Relaxed crystal structures

Fe3Co4Si (I-4m2), relaxed in r2SCAN:
{"group": "I-4m2", "cell": {"a": 3.945, "c": 11.464}, "sites": [["Fe", "2a", 0, 0, 0], ["Si", "2b", 0, 0, 0.5], ["Co", "4e", 0, 0, 0.251], ["Co", "4f", 0, 0.5, 0.1235], ["Fe", "4f", 0, 0.5, 0.871]]}

Y3MnCo8 (R3m), relaxed in r2SCAN:
{"group": "R3m", "cell": {"a": 4.996, "c": 24.555}, "sites": [["Y", "3a", 0, 0, 0], ["Y", "3a", 0, 0, 0.1291], ["Y", "3a", 0, 0, 0.5088], ["Mn", "3a", 0, 0, 0.6289], ["Co", "3a", 0, 0, 0.3127], ["Co", "3a", 0, 0, 0.8167], ["Co", "9b", 0.1639, 0.8361, 0.9019], ["Co", "9b", 0.1689, 0.8311, 0.3966]]}

Y3MnCo8 (R-3m), relaxed in r2SCAN:
{"group": "R-3m", "cell": {"a": 5.063, "c": 24.126}, "sites": [["Y", "3a", 0, 0, 0], ["Y", "6c", 0, 0, 0.14], ["Mn", "3b", 0, 0, 0.5], ["Co", "6c", 0, 0, 0.3365], ["Co", "18h", 0.5035, 0.4965, 0.0794]]}
